Relaxed structures from a DFT study of H2O adsorbed on bare Ni(111)

They can include metastable forms and reference structures, such as a clean host or a free molecule. Learned potentials proposed many of the starting structures, and made any amorphous part.

A slab (H2Ni64O, net moment 50.2 μB), relaxed in r2SCAN+rVV10 with the first 32 atoms held:
67
Lattice="9.8011 0 0 -4.9006 8.488 0 0 0 23" pbc="T T F"
Ni 0 1.415 5
Ni 2.45 1.415 5
Ni 4.901 1.415 5
Ni 7.351 1.415 5
Ni -1.225 3.537 5
Ni 1.225 3.537 5
Ni 3.675 3.537 5
Ni 6.126 3.537 5
Ni -2.45 5.659 5
Ni 0 5.659 5
Ni 2.45 5.659 5
Ni 4.901 5.659 5
Ni -3.675 7.781 5
Ni -1.225 7.781 5
Ni 1.225 7.781 5
Ni 3.675 7.781 5
Ni 1.225 0.707 7.001
Ni 3.675 0.707 7.001
Ni 6.126 0.707 7.001
Ni 8.576 0.707 7.001
Ni 0 2.829 7.001
Ni 2.45 2.829 7.001
Ni 4.901 2.829 7.001
Ni 7.351 2.829 7.001
Ni -1.225 4.951 7.001
Ni 1.225 4.951 7.001
Ni 3.675 4.951 7.001
Ni 6.126 4.951 7.001
Ni -2.45 7.073 7.001
Ni 0 7.073 7.001
Ni 2.45 7.073 7.001
Ni 4.901 7.073 7.001
Ni -1.21 2.115 8.985
Ni 1.236 2.114 8.985
Ni 3.688 2.114 8.99
Ni 6.138 2.115 8.992
Ni -2.435 4.237 8.986
Ni 0.014 4.246 9.012
Ni 2.461 4.237 8.989
Ni 4.913 4.236 8.992
Ni -3.662 6.359 8.985
Ni -1.204 6.353 9.011
Ni 1.229 6.352 9.015
Ni 3.687 6.359 8.99
Ni -4.887 8.481 8.992
Ni -2.438 8.479 8.986
Ni 0.013 8.478 8.989
Ni 2.463 8.478 8.99
Ni 0.02 1.403 10.976
Ni 2.47 1.402 10.976
Ni 4.92 1.406 10.977
Ni 7.372 1.405 10.978
Ni -1.216 3.509 10.96
Ni 1.256 3.507 10.96
Ni 3.698 3.523 10.977
Ni 6.145 3.525 10.977
Ni -2.449 5.645 10.959
Ni 2.489 5.644 10.969
Ni 4.923 5.647 10.977
Ni -3.655 7.768 10.976
Ni -1.214 7.786 10.961
Ni 1.251 7.786 10.969
Ni 3.697 7.77 10.976
Ni 0.021 5.647 11.099
O 0.004 5.63 13.211
H 0 4.693 13.454
H -0.871 5.965 13.456

A slab (H2Ni64O, net moment 50.2 μB), relaxed in r2SCAN+rVV10 with the first 32 atoms held:
67
Lattice="9.8011 0 0 -4.9006 8.488 0 0 0 23" pbc="T T F"
Ni 0 1.415 5
Ni 2.45 1.415 5
Ni 4.901 1.415 5
Ni 7.351 1.415 5
Ni -1.225 3.537 5
Ni 1.225 3.537 5
Ni 3.675 3.537 5
Ni 6.126 3.537 5
Ni -2.45 5.659 5
Ni 0 5.659 5
Ni 2.45 5.659 5
Ni 4.901 5.659 5
Ni -3.675 7.781 5
Ni -1.225 7.781 5
Ni 1.225 7.781 5
Ni 3.675 7.781 5
Ni 1.225 0.707 7.001
Ni 3.675 0.707 7.001
Ni 6.126 0.707 7.001
Ni 8.576 0.707 7.001
Ni 0 2.829 7.001
Ni 2.45 2.829 7.001
Ni 4.901 2.829 7.001
Ni 7.351 2.829 7.001
Ni -1.225 4.951 7.001
Ni 1.225 4.951 7.001
Ni 3.675 4.951 7.001
Ni 6.126 4.951 7.001
Ni -2.45 7.073 7.001
Ni 0 7.073 7.001
Ni 2.45 7.073 7.001
Ni 4.901 7.073 7.001
Ni -1.211 2.115 8.99
Ni 1.236 2.115 8.989
Ni 3.689 2.115 8.992
Ni 6.138 2.114 8.992
Ni -2.435 4.237 8.991
Ni 0.014 4.247 9.015
Ni 2.461 4.237 8.987
Ni 4.913 4.237 8.991
Ni -3.662 6.359 8.988
Ni -1.203 6.353 9.012
Ni 1.23 6.352 9.011
Ni 3.687 6.36 8.983
Ni -4.888 8.479 8.992
Ni -2.438 8.479 8.985
Ni 0.014 8.478 8.986
Ni 2.463 8.478 8.986
Ni 0.02 1.401 10.976
Ni 2.471 1.401 10.977
Ni 4.92 1.403 10.978
Ni 7.37 1.401 10.978
Ni -1.215 3.51 10.97
Ni 1.258 3.51 10.966
Ni 3.698 3.524 10.978
Ni 6.143 3.523 10.977
Ni -2.449 5.647 10.966
Ni 2.491 5.645 10.957
Ni 4.92 5.647 10.976
Ni -3.655 7.769 10.976
Ni -1.213 7.787 10.958
Ni 1.252 7.785 10.962
Ni 3.695 7.768 10.975
Ni 0.02 5.646 11.099
O 0.037 5.659 13.211
H 0.968 5.768 13.453
H -0.396 6.487 13.464

A slab (H2Ni64O, net moment 50.2 μB), relaxed in r2SCAN+rVV10 with the first 32 atoms held:
67
Lattice="9.8011 0 0 -4.9006 8.488 0 0 0 23" pbc="T T F"
Ni 0 1.415 5
Ni 2.45 1.415 5
Ni 4.901 1.415 5
Ni 7.351 1.415 5
Ni -1.225 3.537 5
Ni 1.225 3.537 5
Ni 3.675 3.537 5
Ni 6.126 3.537 5
Ni -2.45 5.659 5
Ni 0 5.659 5
Ni 2.45 5.659 5
Ni 4.901 5.659 5
Ni -3.675 7.781 5
Ni -1.225 7.781 5
Ni 1.225 7.781 5
Ni 3.675 7.781 5
Ni 1.225 0.707 7.001
Ni 3.675 0.707 7.001
Ni 6.126 0.707 7.001
Ni 8.576 0.707 7.001
Ni 0 2.829 7.001
Ni 2.45 2.829 7.001
Ni 4.901 2.829 7.001
Ni 7.351 2.829 7.001
Ni -1.225 4.951 7.001
Ni 1.225 4.951 7.001
Ni 3.675 4.951 7.001
Ni 6.126 4.951 7.001
Ni -2.45 7.073 7.001
Ni 0 7.073 7.001
Ni 2.45 7.073 7.001
Ni 4.901 7.073 7.001
Ni -1.211 2.115 8.985
Ni 1.236 2.114 8.984
Ni 3.688 2.115 8.991
Ni 6.138 2.115 8.991
Ni -2.435 4.237 8.987
Ni 0.013 4.246 9.011
Ni 2.461 4.237 8.987
Ni 4.913 4.236 8.992
Ni -3.662 6.359 8.986
Ni -1.204 6.353 9.012
Ni 1.229 6.352 9.014
Ni 3.687 6.36 8.986
Ni -4.888 8.481 8.992
Ni -2.437 8.479 8.99
Ni 0.013 8.478 8.992
Ni 2.463 8.479 8.99
Ni 0.02 1.404 10.974
Ni 2.469 1.404 10.977
Ni 4.92 1.407 10.977
Ni 7.372 1.404 10.977
Ni -1.217 3.51 10.96
Ni 1.257 3.509 10.958
Ni 3.697 3.524 10.978
Ni 6.145 3.525 10.979
Ni -2.451 5.644 10.959
Ni 2.49 5.644 10.962
Ni 4.921 5.647 10.976
Ni -3.657 7.769 10.975
Ni -1.214 7.785 10.97
Ni 1.253 7.785 10.97
Ni 3.696 7.769 10.975
Ni 0.019 5.648 11.099
O 0.009 5.619 13.21
H -0.833 5.205 13.449
H 0.693 4.978 13.455

A slab (H2Ni64O, net moment 50.2 μB), relaxed in r2SCAN+rVV10 with the first 32 atoms held:
67
Lattice="9.8011 0 0 -4.9006 8.488 0 0 0 23" pbc="T T F"
Ni 0 1.415 5
Ni 2.45 1.415 5
Ni 4.901 1.415 5
Ni 7.351 1.415 5
Ni -1.225 3.537 5
Ni 1.225 3.537 5
Ni 3.675 3.537 5
Ni 6.126 3.537 5
Ni -2.45 5.659 5
Ni 0 5.659 5
Ni 2.45 5.659 5
Ni 4.901 5.659 5
Ni -3.675 7.781 5
Ni -1.225 7.781 5
Ni 1.225 7.781 5
Ni 3.675 7.781 5
Ni 1.225 0.707 7.001
Ni 3.675 0.707 7.001
Ni 6.126 0.707 7.001
Ni 8.576 0.707 7.001
Ni 0 2.829 7.001
Ni 2.45 2.829 7.001
Ni 4.901 2.829 7.001
Ni 7.351 2.829 7.001
Ni -1.225 4.951 7.001
Ni 1.225 4.951 7.001
Ni 3.675 4.951 7.001
Ni 6.126 4.951 7.001
Ni -2.45 7.073 7.001
Ni 0 7.073 7.001
Ni 2.45 7.073 7.001
Ni 4.901 7.073 7.001
Ni -1.213 2.112 8.99
Ni 1.238 2.115 8.992
Ni 3.687 2.113 8.987
Ni 6.139 2.112 8.99
Ni -2.438 4.237 8.992
Ni 0.015 4.237 8.985
Ni 2.461 4.236 8.985
Ni 4.913 4.236 8.99
Ni -3.662 6.358 8.992
Ni -1.21 6.359 8.986
Ni 1.239 6.368 9.011
Ni 3.686 6.359 8.988
Ni -4.889 8.481 8.99
Ni -2.437 8.482 8.985
Ni 0.021 8.475 9.011
Ni 2.454 8.474 9.015
Ni 0.021 1.404 10.976
Ni 2.47 1.403 10.976
Ni 4.911 1.42 10.962
Ni 7.378 1.42 10.97
Ni -1.204 3.527 10.978
Ni 1.245 3.526 10.976
Ni 3.695 3.525 10.976
Ni 6.145 3.528 10.977
Ni -2.431 5.647 10.977
Ni 0.01 5.632 10.961
Ni 2.482 5.629 10.959
Ni 4.923 5.645 10.977
Ni -3.653 7.769 10.977
Ni -1.224 7.767 10.959
Ni 3.714 7.766 10.969
Ni 1.246 7.769 11.099
O 1.23 7.75 13.21
H 1.304 6.815 13.451
H 0.331 8.011 13.459

A slab (H2Ni64O, net moment 39.7 μB), relaxed in rev-vdW-DF2 with the first 32 atoms held:
67
Lattice="9.8913 0 0 -4.9457 8.5661 0 0 0 23.2116" pbc="T T F"
Ni 0 1.428 5.046
Ni 2.472 1.428 5.046
Ni 4.946 1.428 5.046
Ni 7.419 1.428 5.046
Ni -1.236 3.57 5.046
Ni 1.236 3.57 5.046
Ni 3.709 3.57 5.046
Ni 6.182 3.57 5.046
Ni -2.473 5.711 5.046
Ni 0 5.711 5.046
Ni 2.473 5.711 5.046
Ni 4.946 5.711 5.046
Ni -3.709 7.853 5.046
Ni -1.236 7.853 5.046
Ni 1.236 7.853 5.046
Ni 3.709 7.853 5.046
Ni 1.236 0.714 7.065
Ni 3.709 0.714 7.065
Ni 6.182 0.714 7.065
Ni 8.655 0.714 7.065
Ni 0 2.855 7.065
Ni 2.472 2.855 7.065
Ni 4.946 2.855 7.065
Ni 7.419 2.855 7.065
Ni -1.236 4.997 7.065
Ni 1.236 4.997 7.065
Ni 3.709 4.997 7.065
Ni 6.182 4.997 7.065
Ni -2.473 7.138 7.065
Ni 0 7.138 7.065
Ni 2.473 7.138 7.065
Ni 4.946 7.138 7.065
Ni -1.231 2.138 9.072
Ni 1.238 2.139 9.072
Ni 3.712 2.139 9.078
Ni 6.186 2.139 9.078
Ni -2.469 4.281 9.073
Ni 0.004 4.291 9.097
Ni 2.476 4.28 9.073
Ni 4.949 4.281 9.078
Ni -3.705 6.424 9.074
Ni -1.222 6.416 9.102
Ni 1.23 6.416 9.099
Ni 3.713 6.424 9.072
Ni -4.942 8.564 9.077
Ni -2.469 8.562 9.076
Ni 0.003 8.563 9.076
Ni 2.477 8.562 9.075
Ni 0.002 1.426 11.075
Ni 2.474 1.427 11.075
Ni 4.949 1.43 11.075
Ni 7.423 1.426 11.076
Ni -1.245 3.553 11.058
Ni 1.251 3.554 11.061
Ni 3.714 3.567 11.078
Ni 6.183 3.566 11.077
Ni -2.489 5.705 11.062
Ni 2.496 5.705 11.06
Ni 4.948 5.71 11.075
Ni -3.708 7.851 11.075
Ni -1.241 7.867 11.068
Ni 1.247 7.865 11.065
Ni 3.713 7.85 11.075
Ni 0.002 5.711 11.189
O 0.022 5.664 13.323
H 0.91 5.316 13.545
H -0.604 4.949 13.555

A slab (H2Ni64O, net moment 39.7 μB), relaxed in vdW-DF2 with the first 32 atoms held:
67
Lattice="10.2343 0 0 -5.1172 8.8632 0 0 0 24.0166" pbc="T T F"
Ni 0 1.478 5.221
Ni 2.558 1.478 5.221
Ni 5.118 1.478 5.221
Ni 7.676 1.478 5.221
Ni -1.279 3.693 5.221
Ni 1.279 3.693 5.221
Ni 3.837 3.693 5.221
Ni 6.397 3.693 5.221
Ni -2.558 5.909 5.221
Ni 0 5.909 5.221
Ni 2.558 5.909 5.221
Ni 5.118 5.909 5.221
Ni -3.837 8.125 5.221
Ni -1.279 8.125 5.221
Ni 1.279 8.125 5.221
Ni 3.837 8.125 5.221
Ni 1.279 0.738 7.31
Ni 3.837 0.738 7.31
Ni 6.397 0.738 7.31
Ni 8.955 0.738 7.31
Ni 0 2.954 7.31
Ni 2.558 2.954 7.31
Ni 5.118 2.954 7.31
Ni 7.676 2.954 7.31
Ni -1.279 5.17 7.31
Ni 1.279 5.17 7.31
Ni 3.837 5.17 7.31
Ni 6.397 5.17 7.31
Ni -2.558 7.386 7.31
Ni 0 7.386 7.31
Ni 2.558 7.386 7.31
Ni 5.118 7.386 7.31
Ni -0.001 0 9.391
Ni -1.278 2.215 9.385
Ni 1.277 2.215 9.385
Ni 3.837 2.216 9.391
Ni 6.396 2.216 9.392
Ni -2.558 4.432 9.386
Ni 0 4.444 9.416
Ni 2.557 4.432 9.387
Ni 5.116 4.432 9.392
Ni -3.838 6.649 9.385
Ni -1.269 6.641 9.418
Ni 1.267 6.641 9.42
Ni 3.836 6.649 9.387
Ni -2.56 8.861 9.387
Ni -0.001 8.862 9.389
Ni 2.558 8.861 9.388
Ni -1.295 3.68 11.443
Ni 1.289 3.678 11.444
Ni -2.585 5.908 11.443
Ni 2.577 5.906 11.447
Ni -1.293 8.145 11.448
Ni 1.284 8.144 11.449
Ni -0.003 1.479 11.459
Ni 2.554 1.479 11.46
Ni 5.114 1.484 11.459
Ni 7.674 1.48 11.46
Ni 3.837 3.693 11.461
Ni 6.391 3.694 11.461
Ni 5.114 5.911 11.46
Ni -3.843 8.126 11.459
Ni 3.836 8.127 11.458
Ni -0.004 5.912 11.588
O -0.014 5.907 13.847
H 0.492 5.124 14.132
H -0.933 5.738 14.127

A slab (H2Ni64O, net moment 41.9 μB), relaxed in RPBE with the first 32 atoms held:
67
Lattice="10.0491 0 0 -5.0245 8.7028 0 0 0 23.5819" pbc="T T F"
Ni 0 1.451 5.126
Ni 2.512 1.451 5.126
Ni 5.025 1.451 5.126
Ni 7.537 1.451 5.126
Ni -1.256 3.627 5.126
Ni 1.256 3.627 5.126
Ni 3.768 3.627 5.126
Ni 6.281 3.627 5.126
Ni -2.512 5.802 5.126
Ni 0 5.802 5.126
Ni 2.512 5.802 5.126
Ni 5.025 5.802 5.126
Ni -3.768 7.978 5.126
Ni -1.256 7.978 5.126
Ni 1.256 7.978 5.126
Ni 3.768 7.978 5.126
Ni 1.256 0.725 7.178
Ni 3.768 0.725 7.178
Ni 6.281 0.725 7.178
Ni 8.793 0.725 7.178
Ni 0 2.901 7.178
Ni 2.512 2.901 7.178
Ni 5.025 2.901 7.178
Ni 7.537 2.901 7.178
Ni -1.256 5.076 7.178
Ni 1.256 5.076 7.178
Ni 3.768 5.076 7.178
Ni 6.281 5.076 7.178
Ni -2.512 7.252 7.178
Ni 0 7.252 7.178
Ni 2.512 7.252 7.178
Ni 5.025 7.252 7.178
Ni -1.248 2.171 9.213
Ni 1.261 2.172 9.214
Ni 3.774 2.172 9.22
Ni 6.287 2.172 9.22
Ni -2.506 4.348 9.215
Ni 2.518 4.348 9.215
Ni 5.031 4.348 9.22
Ni 0.007 4.358 9.24
Ni -3.761 6.524 9.216
Ni -1.24 6.518 9.243
Ni 1.253 6.518 9.242
Ni 3.775 6.525 9.214
Ni -5.018 8.699 9.219
Ni -2.506 8.697 9.217
Ni 0.006 8.699 9.217
Ni 2.519 8.698 9.217
Ni 0.008 1.446 11.243
Ni 2.519 1.447 11.244
Ni 7.547 1.446 11.244
Ni 5.033 1.45 11.243
Ni -1.258 3.609 11.229
Ni 1.276 3.609 11.231
Ni 3.778 3.621 11.246
Ni 6.287 3.62 11.245
Ni -2.521 5.793 11.232
Ni 2.54 5.794 11.229
Ni 5.033 5.798 11.244
Ni -3.762 7.973 11.243
Ni -1.255 7.988 11.237
Ni 1.272 7.987 11.235
Ni 3.779 7.973 11.243
Ni 0.008 5.799 11.364
O 0.027 5.768 13.668
H -0.622 5.069 13.87
H 0.892 5.359 13.855
